Relaxed structures from a DFT study of these cases:
- a 2-atom Pt cluster on hydroxylated α-Al2O3(0001), with 15.3 bridging OH per nm²
- a single Pt adatom on hydroxylated α-Al2O3(0001), with 15.3 bridging OH per nm²
- a 3-atom Pt cluster on hydroxylated α-Al2O3(0001), with 15.3 bridging OH per nm²
- a 4-atom Pt cluster on hydroxylated α-Al2O3(0001), with 15.3 bridging OH per nm²
- a 5-atom Pt cluster on hydroxylated α-Al2O3(0001), with 15.3 bridging OH per nm²
- a 6-atom Pt cluster on hydroxylated α-Al2O3(0001), with 15.3 bridging OH per nm²

They can include metastable forms and reference structures, such as a clean host or a free molecule. Learned potentials proposed many of the starting structures, and made any amorphous part.

A slab (Al49H21O84Pt5, net moment 2 μB), relaxed in r2SCAN+rVV10 with the first 35 atoms held:
159
Lattice="12.5758 0 0 -6.2879 10.891 0 0 0 26" pbc="T T F"
Al 0.001 0 2
Al 8.085 1.556 2
Al 3.594 3.112 2
Al -0.897 4.668 2
Al 7.187 6.224 2
Al 2.696 7.78 2
Al -1.796 9.336 2
O 11.002 0.59 2.137
O 1.299 1.069 2.137
O 3.871 1.453 2.137
O 6.511 2.146 2.137
O 9.383 2.625 2.137
O -0.621 3.009 2.137
O 2.019 3.702 2.137
O 4.892 4.181 2.137
O 7.464 4.565 2.137
O -2.472 5.258 2.137
O 0.401 5.737 2.137
O 2.972 6.121 2.137
O 5.612 6.814 2.137
O -4.091 7.293 2.137
O -1.519 7.677 2.137
O 1.121 8.369 2.137
O 3.994 8.848 2.137
O 6.565 9.233 2.137
O -3.37 9.925 2.137
O -0.498 10.404 2.137
O 2.074 10.788 2.137
Al 5.39 1.038 3.002
Al 0.899 2.594 3.002
Al 8.984 4.149 3.002
Al 4.492 5.705 3.002
Al 0.001 7.261 3.002
Al -4.49 8.817 3.002
Al 3.594 10.373 3.002
Al 2.696 0.517 3.282
Al 10.778 2.072 3.281
Al 6.29 3.63 3.281
Al 1.798 5.189 3.279
Al -2.696 6.744 3.279
Al 5.391 8.299 3.281
Al 0.899 9.855 3.283
O 4.273 0.068 4.284
O 6.786 0.559 4.28
O 9.598 0.933 4.281
O -0.216 1.621 4.284
O 2.295 2.116 4.284
O 5.104 2.488 4.278
O 7.871 3.174 4.281
O 10.386 3.667 4.279
O 0.614 4.043 4.279
O 3.375 4.732 4.28
O 5.892 5.226 4.274
O 8.704 5.598 4.278
O -1.111 6.29 4.276
O 1.399 6.782 4.279
O 4.21 7.157 4.275
O 6.97 7.844 4.277
O -3.092 8.34 4.276
O -0.286 8.713 4.279
O 2.479 9.402 4.279
O 4.991 9.895 4.279
O -4.778 10.271 4.28
Al 3.597 3.113 5.145
Al -0.898 4.67 5.13
Al 8.085 1.552 5.158
Al 7.19 6.221 5.151
Al 2.7 7.785 5.154
Al -1.798 9.335 5.159
Al 6.283 10.887 5.156
Al 5.385 1.036 5.617
Al 0.897 2.585 5.607
Al 8.983 4.143 5.616
Al 4.5 5.71 5.605
Al 0.002 7.269 5.607
Al -4.497 8.82 5.608
Al 3.587 10.373 5.62
O 2.982 6.359 6.446
O 8.293 7.184 6.448
O 8.354 0.121 6.467
O 11.183 0.474 6.48
O 1.103 0.963 6.478
O 3.857 1.686 6.472
O 6.689 2.035 6.467
O 9.2 2.517 6.473
O -0.614 3.209 6.48
O 2.189 3.602 6.479
O 4.712 4.075 6.454
O 7.465 4.785 6.458
O -2.269 5.148 6.457
O 0.221 5.619 6.466
O 5.803 6.694 6.465
O -1.524 7.889 6.46
O 1.307 8.263 6.46
O 3.809 8.742 6.468
O 6.559 9.449 6.461
O -3.189 9.815 6.462
O -0.694 10.296 6.472
Al 2.685 0.52 7.383
Al 10.766 2.053 7.425
Al 6.298 3.631 7.396
Al 1.84 5.239 7.364
Al -2.719 6.752 7.361
Al 5.393 8.275 7.396
Al 0.892 9.853 7.404
Al 8.049 1.573 7.733
Al 3.598 3.152 7.708
Al -0.897 4.638 7.671
Al 7.18 6.23 7.731
Al 2.679 7.817 7.737
Al -1.83 9.363 7.743
Al 6.256 10.871 7.729
O 8.739 5.767 8.541
O 1.517 6.68 8.548
H -0.468 6.856 8.505
O 4.037 0.014 8.62
O 6.909 0.447 8.598
O 9.578 1.1 8.582
O 2.378 2.08 8.605
O 5.106 2.657 8.573
O 7.657 3.098 8.624
H 1.103 3.356 8.571
O -2.015 3.563 8.593
O 0.67 4.233 8.642
O 3.183 4.671 8.588
O 6.049 5.108 8.609
O -1.219 6.223 8.579
O 4.212 7.301 8.56
O 6.774 7.752 8.621
O -2.948 8.212 8.579
H 7.538 8.352 8.641
O -0.286 8.876 8.555
O 2.263 9.326 8.631
O 5.129 9.739 8.599
O -4.763 10.457 8.561
H 4.8 0.616 8.663
O -0.502 1.439 8.683
H 8.403 3.72 8.659
H 3.917 5.304 8.663
H 3.006 9.951 8.67
H 0.24 1.945 9.012
H 7.228 0.177 9.462
H 9.761 1.332 9.493
H 2.706 1.824 9.473
H 5.274 2.91 9.481
H -1.764 3.455 9.519
H 6.412 4.856 9.463
H 8.927 5.939 9.482
H 1.638 6.386 9.464
H 4.376 7.493 9.484
H -2.722 7.958 9.493
H -0.122 8.945 9.497
H 5.465 9.485 9.461
H -4.532 10.531 9.486
Pt 0.547 4.545 10.747
Pt -1.447 6.061 10.656
Pt -3.448 7.131 11.838
Pt -1.696 5.955 13.055
Pt 0.367 4.752 13.151

A slab (Al49H21O84Pt5, net moment 2 μB), relaxed in r2SCAN+rVV10 with the first 35 atoms held:
159
Lattice="12.5758 0 0 -6.2879 10.891 0 0 0 26" pbc="T T F"
Al 0.001 0 2
Al 8.085 1.556 2
Al 3.594 3.112 2
Al -0.897 4.668 2
Al 7.187 6.224 2
Al 2.696 7.78 2
Al -1.796 9.336 2
O 11.002 0.59 2.137
O 1.299 1.069 2.137
O 3.871 1.453 2.137
O 6.511 2.146 2.137
O 9.383 2.625 2.137
O -0.621 3.009 2.137
O 2.019 3.702 2.137
O 4.892 4.181 2.137
O 7.464 4.565 2.137
O -2.472 5.258 2.137
O 0.401 5.737 2.137
O 2.972 6.121 2.137
O 5.612 6.814 2.137
O -4.091 7.293 2.137
O -1.519 7.677 2.137
O 1.121 8.369 2.137
O 3.994 8.848 2.137
O 6.565 9.233 2.137
O -3.37 9.925 2.137
O -0.498 10.404 2.137
O 2.074 10.788 2.137
Al 5.39 1.038 3.002
Al 0.899 2.594 3.002
Al 8.984 4.149 3.002
Al 4.492 5.705 3.002
Al 0.001 7.261 3.002
Al -4.49 8.817 3.002
Al 3.594 10.373 3.002
Al 2.695 0.52 3.283
Al 10.78 2.073 3.282
Al 6.287 3.628 3.281
Al 1.799 5.186 3.281
Al -2.693 6.745 3.279
Al 5.389 8.3 3.279
Al 0.899 9.854 3.281
O 4.276 0.067 4.279
O 6.787 0.56 4.279
O 9.595 0.935 4.28
O -0.218 1.624 4.284
O 2.295 2.115 4.28
O 5.106 2.489 4.281
O 7.869 3.176 4.284
O 10.38 3.672 4.284
O 0.613 4.043 4.278
O 3.38 4.73 4.281
O 5.894 5.223 4.279
O 8.698 5.598 4.279
O -1.116 6.288 4.28
O 1.4 6.782 4.275
O 4.212 7.153 4.278
O 6.974 7.845 4.276
O -3.093 8.338 4.279
O -0.282 8.713 4.275
O 2.479 9.4 4.277
O 4.992 9.896 4.276
O -4.777 10.268 4.279
Al -0.894 4.669 5.146
Al 7.187 6.226 5.13
Al -0.001 -0.001 5.159
Al 8.08 1.552 5.156
Al 3.594 3.108 5.158
Al 2.699 7.777 5.152
Al -1.792 9.341 5.154
Al 5.383 1.038 5.62
Al 0.893 2.591 5.617
Al 8.981 4.141 5.607
Al 4.492 5.699 5.616
Al 0.009 7.266 5.605
Al -4.489 8.825 5.607
Al 3.588 10.376 5.609
O -1.509 7.915 6.446
O 3.802 8.74 6.448
O 8.356 0.114 6.462
O 11.184 0.481 6.462
O 1.103 0.961 6.472
O 3.862 1.677 6.467
O 6.692 2.03 6.481
O 9.188 2.519 6.479
O -0.635 3.242 6.472
O 2.198 3.591 6.467
O 4.708 4.073 6.473
O 7.47 4.765 6.48
O -2.302 5.158 6.479
O 0.221 5.63 6.455
O 2.974 6.341 6.458
O 5.816 6.704 6.457
O 8.305 7.174 6.466
O 1.311 8.25 6.465
O 6.561 9.445 6.46
O -3.184 9.819 6.46
O -0.682 10.298 6.468
Al 2.689 0.518 7.404
Al 10.77 2.076 7.384
Al 6.275 3.609 7.426
Al 1.806 5.187 7.396
Al -2.651 6.795 7.365
Al 5.366 8.308 7.361
Al 0.902 9.831 7.397
Al 12.543 0.028 7.743
Al 8.053 1.536 7.729
Al 3.557 3.128 7.734
Al -0.893 4.708 7.709
Al 7.188 6.193 7.672
Al 2.688 7.786 7.732
Al -1.813 9.373 7.737
O 4.248 7.323 8.542
O -2.975 8.236 8.547
H 7.615 8.412 8.507
O 6.926 0.404 8.599
O 9.609 1.121 8.562
O -0.453 1.57 8.62
O 2.418 2.003 8.598
O 5.086 2.655 8.582
O 10.462 3.635 8.606
O 0.614 4.213 8.574
O 3.166 4.654 8.624
H 9.188 4.912 8.574
O 6.069 5.119 8.593
O 8.754 5.789 8.643
O -1.309 6.226 8.588
O 1.557 6.665 8.609
O 6.864 7.778 8.58
O -0.279 8.857 8.561
O 2.283 9.308 8.622
O 5.136 9.768 8.578
H 3.046 9.909 8.642
O -4.777 10.431 8.555
O -2.228 10.883 8.631
H 4.803 0.616 8.67
H 0.309 2.172 8.663
O 7.582 2.995 8.684
H 3.912 5.276 8.659
H -0.575 6.86 8.664
H 8.322 3.503 9.016
H 7.263 0.15 9.461
H 9.839 1.199 9.487
H 2.737 1.733 9.462
H 5.269 2.887 9.493
H -1.784 3.38 9.473
H 0.783 4.467 9.482
H 6.318 5.012 9.52
H 1.921 6.412 9.462
H 4.437 7.496 9.482
H -2.855 7.942 9.464
H -0.116 9.05 9.484
H 5.362 9.515 9.493
H -4.613 10.502 9.497
Pt 8.643 6.12 10.745
Pt 6.637 7.623 10.657
Pt 4.643 8.697 11.844
Pt 8.481 6.36 13.148
Pt 6.398 7.529 13.06

A slab (Al49H21O84Pt5, net moment 2 μB), relaxed in PBEsol with the first 35 atoms held:
159
Lattice="12.5758 0 0 -6.2879 10.891 0 0 0 26" pbc="T T F"
Al 0.001 0 2
Al 8.085 1.556 2
Al 3.594 3.112 2
Al -0.897 4.668 2
Al 7.187 6.224 2
Al 2.696 7.78 2
Al -1.796 9.336 2
O 11.002 0.59 2.137
O 1.299 1.069 2.137
O 3.871 1.453 2.137
O 6.511 2.146 2.137
O 9.383 2.625 2.137
O -0.621 3.009 2.137
O 2.019 3.702 2.137
O 4.892 4.181 2.137
O 7.464 4.565 2.137
O -2.472 5.258 2.137
O 0.401 5.737 2.137
O 2.972 6.121 2.137
O 5.612 6.814 2.137
O -4.091 7.293 2.137
O -1.519 7.677 2.137
O 1.121 8.369 2.137
O 3.994 8.848 2.137
O 6.565 9.233 2.137
O -3.37 9.925 2.137
O -0.498 10.404 2.137
O 2.074 10.788 2.137
Al 5.39 1.038 3.002
Al 0.899 2.594 3.002
Al 8.984 4.149 3.002
Al 4.492 5.705 3.002
Al 0.001 7.261 3.002
Al -4.49 8.817 3.002
Al 3.594 10.373 3.002
Al 2.696 0.52 3.295
Al 10.781 2.073 3.293
Al 6.288 3.628 3.293
Al 1.8 5.186 3.293
Al -2.693 6.745 3.29
Al 5.389 8.3 3.292
Al 0.899 9.854 3.292
O 4.276 0.069 4.288
O 6.787 0.557 4.285
O 9.598 0.935 4.287
O -0.218 1.627 4.294
O 2.295 2.113 4.29
O 5.11 2.489 4.289
O 7.869 3.179 4.292
O 10.381 3.671 4.293
O 0.617 4.043 4.288
O 3.381 4.732 4.291
O 5.896 5.221 4.29
O 8.704 5.598 4.289
O -1.116 6.291 4.29
O 1.401 6.78 4.284
O 4.218 7.152 4.288
O 6.973 7.848 4.287
O -3.093 8.336 4.289
O -0.278 8.713 4.285
O 2.479 9.4 4.286
O 4.992 9.893 4.285
O -4.774 10.269 4.289
Al 7.19 6.226 5.147
Al 0.001 -0.001 5.172
Al 8.08 1.552 5.163
Al 3.596 3.108 5.172
Al -0.892 4.671 5.156
Al 2.701 7.774 5.165
Al -1.791 9.34 5.168
Al 5.384 1.036 5.629
Al 0.896 2.592 5.63
Al 8.986 4.143 5.618
Al 4.498 5.698 5.631
Al 0.011 7.266 5.617
Al -4.488 8.825 5.622
Al 3.59 10.372 5.619
O 8.356 0.11 6.475
O 11.186 0.48 6.476
O 1.103 0.962 6.492
O 3.866 1.679 6.485
O 6.694 2.025 6.49
O 9.19 2.516 6.49
O -0.637 3.246 6.491
O 2.203 3.591 6.487
O 4.717 4.072 6.495
O 7.478 4.766 6.5
O -2.301 5.162 6.5
O 0.226 5.629 6.47
O 2.978 6.339 6.477
O 5.821 6.703 6.481
O 8.308 7.172 6.487
O -1.507 7.919 6.464
O 1.315 8.246 6.484
O 3.805 8.737 6.467
O 6.562 9.447 6.48
O -3.181 9.823 6.478
O -0.678 10.297 6.486
Al 2.691 0.522 7.426
Al 10.769 2.073 7.394
Al 6.291 3.605 7.445
Al 1.812 5.184 7.417
Al -2.648 6.803 7.391
Al 5.369 8.308 7.387
Al 0.904 9.824 7.415
Al 8.046 1.521 7.746
Al -0.891 4.716 7.729
Al 7.196 6.191 7.706
Al 12.541 0.033 7.773
Al 3.57 3.13 7.761
Al 2.693 7.783 7.761
Al -1.811 9.379 7.767
H 7.65 8.428 8.526
O 6.921 0.394 8.637
O 9.615 1.107 8.576
O -0.458 1.589 8.648
O 2.421 2.005 8.634
O 5.108 2.639 8.612
O 10.431 3.657 8.639
O 0.613 4.196 8.603
O 6.079 5.109 8.636
O -1.298 6.239 8.616
O 1.558 6.655 8.646
O 4.257 7.307 8.576
O 6.877 7.791 8.608
O -2.99 8.247 8.572
O -0.274 8.836 8.587
O 5.125 9.77 8.61
O -4.773 10.425 8.581
O 4.068 0.005 8.663
H 4.823 0.64 8.69
H 0.316 2.204 8.68
O 7.62 3.005 8.697
O 3.177 4.662 8.655
H 9.257 4.929 8.674
H 3.932 5.299 8.676
O 8.767 5.801 8.704
H -0.561 6.893 8.683
O 2.291 9.315 8.65
H 3.074 9.915 8.651
H 8.46 3.479 8.827
H 7.321 0.104 9.473
H 9.849 1.206 9.508
H 2.79 1.699 9.478
H 5.29 2.911 9.523
H -1.792 3.379 9.504
H 0.781 4.492 9.509
H 6.409 4.969 9.545
H 1.976 6.37 9.476
H 4.46 7.509 9.525
H -2.892 7.918 9.5
H -0.112 9.065 9.513
H 5.36 9.494 9.535
H -4.609 10.513 9.531
Pt 6.635 7.667 10.672
Pt 8.66 6.227 10.776
Pt 4.619 8.697 11.83
Pt 6.43 7.628 13.072
Pt 8.559 6.538 13.169

A slab (Al49H21O84Pt5, net moment 2 μB), relaxed in rev-vdW-DF2 with the first 35 atoms held:
159
Lattice="12.5758 0 0 -6.2879 10.891 0 0 0 26" pbc="T T F"
Al 0.001 0 2
Al 8.085 1.556 2
Al 3.594 3.112 2
Al -0.897 4.668 2
Al 7.187 6.224 2
Al 2.696 7.78 2
Al -1.796 9.336 2
O 11.002 0.59 2.137
O 1.299 1.069 2.137
O 3.871 1.453 2.137
O 6.511 2.146 2.137
O 9.383 2.625 2.137
O -0.621 3.009 2.137
O 2.019 3.702 2.137
O 4.892 4.181 2.137
O 7.464 4.565 2.137
O -2.472 5.258 2.137
O 0.401 5.737 2.137
O 2.972 6.121 2.137
O 5.612 6.814 2.137
O -4.091 7.293 2.137
O -1.519 7.677 2.137
O 1.121 8.369 2.137
O 3.994 8.848 2.137
O 6.565 9.233 2.137
O -3.37 9.925 2.137
O -0.498 10.404 2.137
O 2.074 10.788 2.137
Al 5.39 1.038 3.002
Al 0.899 2.594 3.002
Al 8.984 4.149 3.002
Al 4.492 5.705 3.002
Al 0.001 7.261 3.002
Al -4.49 8.817 3.002
Al 3.594 10.373 3.002
Al 2.695 0.52 3.303
Al 10.78 2.073 3.301
Al 6.287 3.628 3.301
Al 1.799 5.186 3.301
Al -2.693 6.745 3.299
Al 5.389 8.3 3.299
Al 0.899 9.854 3.3
O 4.274 0.068 4.299
O 6.788 0.558 4.297
O 9.596 0.937 4.299
O -0.22 1.626 4.304
O 2.296 2.113 4.3
O 5.108 2.49 4.3
O 7.867 3.179 4.303
O 10.381 3.67 4.304
O 0.615 4.045 4.298
O 3.379 4.731 4.301
O 5.896 5.221 4.3
O 8.701 5.6 4.3
O -1.118 6.29 4.3
O 1.401 6.78 4.294
O 4.215 7.154 4.298
O 6.972 7.847 4.297
O -3.092 8.336 4.299
O -0.279 8.714 4.294
O 2.477 9.4 4.296
O 4.993 9.894 4.295
O -4.775 10.271 4.299
Al -0.001 0 5.186
Al 8.079 1.552 5.181
Al 3.594 3.108 5.186
Al -0.894 4.67 5.173
Al 7.188 6.227 5.161
Al 2.7 7.775 5.179
Al -1.791 9.34 5.182
Al 5.383 1.038 5.647
Al 0.894 2.593 5.646
Al 8.983 4.143 5.636
Al 4.495 5.698 5.646
Al 0.009 7.266 5.633
Al -4.489 8.826 5.638
Al 3.588 10.373 5.636
O 8.355 0.111 6.499
O 11.183 0.482 6.498
O 1.104 0.963 6.512
O 3.863 1.677 6.507
O 6.691 2.029 6.515
O 9.189 2.519 6.516
O -0.637 3.243 6.513
O 2.199 3.592 6.508
O 4.715 4.073 6.514
O 7.474 4.765 6.524
O -2.303 5.162 6.521
O 0.225 5.63 6.492
O 2.975 6.338 6.497
O 5.817 6.705 6.501
O 8.307 7.176 6.508
O -1.509 7.916 6.484
O 1.311 8.249 6.503
O 3.805 8.738 6.485
O 6.561 9.445 6.501
O -3.184 9.824 6.499
O -0.678 10.298 6.507
Al 10.768 2.074 7.426
Al 1.809 5.186 7.445
Al -2.651 6.8 7.417
Al 5.368 8.308 7.412
Al 0.903 9.826 7.443
Al 2.69 0.521 7.453
Al 6.284 3.608 7.473
Al 7.192 6.195 7.733
Al 12.541 0.031 7.797
Al 8.046 1.527 7.777
Al 3.565 3.13 7.788
Al -0.893 4.713 7.759
Al 2.689 7.785 7.784
Al -1.811 9.379 7.791
O 9.611 1.108 8.615
O 5.1 2.643 8.642
O 0.613 4.199 8.634
O -1.301 6.236 8.648
O 4.252 7.309 8.601
O 6.87 7.787 8.649
O -2.986 8.247 8.603
H 7.636 8.424 8.572
O -0.276 8.841 8.619
O 5.12 9.773 8.633
O -4.775 10.424 8.615
O 4.066 0.001 8.694
O 6.913 0.401 8.661
H 4.819 0.633 8.733
O -0.453 1.581 8.681
O 2.412 2.008 8.66
H 0.317 2.192 8.723
O 7.605 3.001 8.741
O 10.44 3.648 8.671
O 3.175 4.66 8.687
H 9.221 4.924 8.687
O 6.066 5.117 8.66
H 3.928 5.293 8.72
O 8.756 5.801 8.728
O 1.549 6.664 8.671
H -0.56 6.879 8.722
O 2.289 9.313 8.681
H 3.065 9.918 8.698
H 8.419 3.481 8.956
H 7.268 0.141 9.526
H 2.744 1.73 9.529
H -1.796 3.388 9.546
H 0.78 4.467 9.549
H 1.925 6.406 9.529
H -2.864 7.945 9.53
H 9.834 1.206 9.551
H 5.279 2.891 9.561
H 6.353 4.986 9.583
H 4.436 7.497 9.552
H -0.115 9.05 9.55
H 5.336 9.524 9.563
H -4.614 10.513 9.566
Pt 6.635 7.654 10.746
Pt 8.662 6.173 10.85
Pt 4.601 8.701 11.91
Pt 6.417 7.591 13.162
Pt 8.54 6.436 13.27

A slab (Al49H21O84Pt6, net moment 2 μB), relaxed in r2SCAN+rVV10 with the first 35 atoms held:
160
Lattice="12.5758 0 0 -6.2879 10.891 0 0 0 26" pbc="T T F"
Al 0.001 0 2
Al 8.085 1.556 2
Al 3.594 3.112 2
Al -0.897 4.668 2
Al 7.187 6.224 2
Al 2.696 7.78 2
Al -1.796 9.336 2
O 11.002 0.59 2.137
O 1.299 1.069 2.137
O 3.871 1.453 2.137
O 6.511 2.146 2.137
O 9.383 2.625 2.137
O -0.621 3.009 2.137
O 2.019 3.702 2.137
O 4.892 4.181 2.137
O 7.464 4.565 2.137
O -2.472 5.258 2.137
O 0.401 5.737 2.137
O 2.972 6.121 2.137
O 5.612 6.814 2.137
O -4.091 7.293 2.137
O -1.519 7.677 2.137
O 1.121 8.369 2.137
O 3.994 8.848 2.137
O 6.565 9.233 2.137
O -3.37 9.925 2.137
O -0.498 10.404 2.137
O 2.074 10.788 2.137
Al 5.39 1.038 3.002
Al 0.899 2.594 3.002
Al 8.984 4.149 3.002
Al 4.492 5.705 3.002
Al 0.001 7.261 3.002
Al -4.49 8.817 3.002
Al 3.594 10.373 3.002
Al 2.694 0.52 3.278
Al 10.78 2.075 3.278
Al 6.289 3.63 3.279
Al 1.797 5.187 3.28
Al -2.692 6.741 3.277
Al 5.389 8.299 3.278
Al 0.9 9.854 3.278
O 4.279 0.065 4.277
O 6.788 0.56 4.279
O 9.595 0.932 4.278
O -0.218 1.622 4.274
O 2.3 2.116 4.278
O 5.104 2.489 4.281
O 7.869 3.176 4.28
O 10.382 3.672 4.276
O 0.614 4.045 4.278
O 3.38 4.732 4.282
O 5.891 5.228 4.28
O 8.7 5.6 4.276
O -1.113 6.288 4.279
O 1.401 6.783 4.277
O 4.209 7.156 4.282
O 6.971 7.843 4.277
O -3.093 8.34 4.277
O -0.283 8.713 4.278
O 2.478 9.399 4.278
O 4.992 9.895 4.275
O -4.775 10.267 4.279
Al 7.191 6.223 5.14
Al -1.792 9.334 5.142
Al 12.572 0.002 5.15
Al 8.086 1.555 5.157
Al 3.594 3.112 5.16
Al -0.897 4.667 5.158
Al 2.694 7.778 5.155
Al 5.393 1.037 5.606
Al 0.892 2.6 5.607
Al 8.988 4.144 5.61
Al 4.49 5.703 5.615
Al 0.001 7.256 5.613
Al -4.488 8.818 5.604
Al 3.586 10.378 5.608
O 1.1 0.964 6.447
O 8.358 0.119 6.467
O 11.185 0.471 6.466
O 3.875 1.665 6.472
O 6.693 2.03 6.472
O 9.198 2.516 6.466
O -0.622 3.232 6.462
O 2.208 3.583 6.47
O 4.709 4.073 6.475
O 7.462 4.78 6.459
O -2.29 5.144 6.47
O 0.219 5.629 6.466
O 2.978 6.344 6.472
O 5.8 6.704 6.482
O 8.301 7.183 6.462
O -1.524 7.895 6.457
O 1.305 8.252 6.472
O 3.8 8.745 6.457
O 6.564 9.443 6.458
O -3.173 9.828 6.461
O -0.681 10.299 6.474
Al 2.664 0.532 7.355
Al 10.784 2.072 7.396
Al 6.289 3.62 7.4
Al 1.802 5.182 7.402
Al -2.685 6.731 7.417
Al 5.364 8.313 7.363
Al 0.911 9.847 7.406
Al 12.554 0.017 7.73
Al 8.068 1.573 7.73
Al 3.571 3.125 7.741
Al -0.915 4.685 7.73
Al 7.186 6.202 7.69
Al 2.678 7.792 7.731
Al -1.796 9.32 7.694
H 7.606 8.415 8.49
O -4.743 10.434 8.513
O 4.148 0.004 8.638
O 6.93 0.445 8.61
H 4.902 0.632 8.563
O 9.608 1.093 8.567
O -0.424 1.537 8.62
O 2.446 1.98 8.587
O 5.119 2.65 8.574
O 7.663 3.097 8.624
O -2.049 3.554 8.6
O 0.626 4.207 8.568
O 3.172 4.646 8.634
O 6.054 5.128 8.626
O 8.707 5.775 8.577
O -1.321 6.206 8.622
O 1.557 6.664 8.612
O 4.239 7.342 8.581
O 6.849 7.793 8.592
O -2.967 8.249 8.559
O -0.272 8.873 8.563
O 2.281 9.318 8.625
O 5.162 9.764 8.603
H 0.33 2.149 8.661
H 8.421 3.705 8.664
H 3.924 5.26 8.681
H -0.581 6.832 8.678
H 3.031 9.936 8.657
H 7.273 0.171 9.465
H 9.788 1.308 9.482
H 2.7 1.705 9.481
H 5.267 2.867 9.496
H -1.699 3.293 9.455
H 0.79 4.438 9.483
H 6.45 4.836 9.454
H 8.816 6.042 9.495
H 1.917 6.398 9.462
H 4.362 7.66 9.483
H -2.83 8.129 9.507
H -0.174 9.074 9.497
H 5.491 9.513 9.482
H -4.554 10.543 9.459
Pt 6.783 7.694 10.683
Pt -2.373 10.669 10.721
Pt -4.303 9.405 11.701
Pt 6.855 7.869 13.139
Pt -2.587 10.55 13.166
Pt -3.309 8.219 13.709

A slab (Al49H21O84Pt6, net moment 4 μB), relaxed in r2SCAN+rVV10 with the first 35 atoms held:
160
Lattice="12.5758 0 0 -6.2879 10.891 0 0 0 26" pbc="T T F"
Al 0.001 0 2
Al 8.085 1.556 2
Al 3.594 3.112 2
Al -0.897 4.668 2
Al 7.187 6.224 2
Al 2.696 7.78 2
Al -1.796 9.336 2
O 11.002 0.59 2.137
O 1.299 1.069 2.137
O 3.871 1.453 2.137
O 6.511 2.146 2.137
O 9.383 2.625 2.137
O -0.621 3.009 2.137
O 2.019 3.702 2.137
O 4.892 4.181 2.137
O 7.464 4.565 2.137
O -2.472 5.258 2.137
O 0.401 5.737 2.137
O 2.972 6.121 2.137
O 5.612 6.814 2.137
O -4.091 7.293 2.137
O -1.519 7.677 2.137
O 1.121 8.369 2.137
O 3.994 8.848 2.137
O 6.565 9.233 2.137
O -3.37 9.925 2.137
O -0.498 10.404 2.137
O 2.074 10.788 2.137
Al 5.39 1.038 3.002
Al 0.899 2.594 3.002
Al 8.984 4.149 3.002
Al 4.492 5.705 3.002
Al 0.001 7.261 3.002
Al -4.49 8.817 3.002
Al 3.594 10.373 3.002
Al 2.699 0.52 3.281
Al 10.781 2.079 3.281
Al 6.288 3.631 3.282
Al 1.798 5.185 3.283
Al -2.694 6.742 3.283
Al 5.391 8.295 3.276
Al 0.897 9.854 3.282
O 4.279 0.062 4.279
O 6.796 0.557 4.286
O 9.598 0.933 4.285
O -0.211 1.622 4.28
O 2.299 2.112 4.285
O 5.113 2.485 4.281
O 7.872 3.177 4.282
O 10.383 3.67 4.283
O 0.616 4.045 4.28
O 3.377 4.727 4.279
O 5.89 5.224 4.272
O 8.696 5.6 4.277
O -1.116 6.29 4.281
O 1.393 6.785 4.278
O 4.204 7.156 4.27
O 6.969 7.848 4.271
O -3.093 8.339 4.28
O -0.285 8.712 4.287
O 2.477 9.403 4.276
O 4.991 9.896 4.277
O -4.774 10.269 4.277
Al 0.005 0.002 5.132
Al 7.18 6.222 5.147
Al 2.692 7.776 5.133
Al 8.088 1.563 5.157
Al 3.6 3.109 5.173
Al -0.895 4.669 5.16
Al -1.8 9.336 5.162
Al 5.404 1.041 5.612
Al 0.909 2.596 5.616
Al 8.979 4.158 5.616
Al 4.484 5.69 5.611
Al -0.011 7.26 5.621
Al -4.49 8.812 5.602
Al 3.598 10.376 5.598
O 2.951 6.326 6.44
O 5.793 6.707 6.435
O 3.791 8.734 6.446
O 8.382 0.101 6.486
O 11.201 0.501 6.454
O 1.121 0.946 6.484
O 3.887 1.668 6.456
O 6.726 2.025 6.48
O 9.205 2.526 6.481
O -0.607 3.233 6.465
O 2.202 3.576 6.482
O 4.705 4.066 6.458
O 7.455 4.778 6.469
O -2.296 5.158 6.468
O 0.202 5.638 6.474
O 8.278 7.187 6.452
O -1.533 7.895 6.477
O 1.308 8.267 6.481
O 6.554 9.447 6.45
O -3.189 9.814 6.471
O -0.688 10.299 6.469
Al 2.747 0.523 7.365
Al 10.817 2.108 7.382
Al 6.28 3.623 7.398
Al 1.789 5.16 7.426
Al -2.737 6.746 7.403
Al 5.367 8.277 7.361
Al 0.879 9.866 7.386
Al 8.135 1.555 7.734
Al -0.909 4.72 7.737
Al 7.152 6.249 7.719
Al 2.677 7.716 7.682
Al 6.28 10.875 7.676
Al 3.594 3.105 7.776
Al -1.757 9.316 7.755
H 3.272 9.707 8.449
O 4.218 7.311 8.522
O 6.761 7.81 8.546
H -4.585 9.412 8.51
O 5.03 9.827 8.497
O 6.984 0.45 8.59
O 9.676 1.234 8.634
O -0.278 1.528 8.617
H 5.298 1.73 8.647
O 2.507 1.905 8.615
O 5.158 2.689 8.605
O 7.762 3.123 8.625
O -1.912 3.521 8.627
O 0.603 4.354 8.639
O 3.174 4.644 8.607
O 6.024 5.106 8.55
O 8.666 5.862 8.641
O -1.341 6.252 8.598
O 1.529 6.691 8.59
O -2.989 8.258 8.562
O -0.207 8.937 8.622
O 2.389 9.316 8.643
O -4.781 10.368 8.646
O -2.163 10.878 8.568
H 1.558 2.031 8.73
H 8.668 4.897 8.684
H 3.925 5.257 8.652
H -0.02 7.985 8.698
H 10.004 0.376 8.908
H 0.63 3.45 8.95
H 9.779 3.536 8.997
H 3.808 0.031 9.471
H 7.091 0.144 9.492
H -0.71 1.499 9.478
H 7.318 2.981 9.468
H 6.033 5.027 9.514
H -1.674 6.095 9.484
H 1.754 6.367 9.468
H 4.303 7.438 9.479
H 6.608 7.779 9.503
H -3.013 8.025 9.492
H 5.186 9.6 9.454
Pt 2.698 8.996 10.75
Pt -5.254 10.176 10.763
Pt 5.113 9.175 11.503
Pt 5.9 5.986 11.914
Pt 7.247 8.036 12.022
Pt 3.744 7.173 12.06
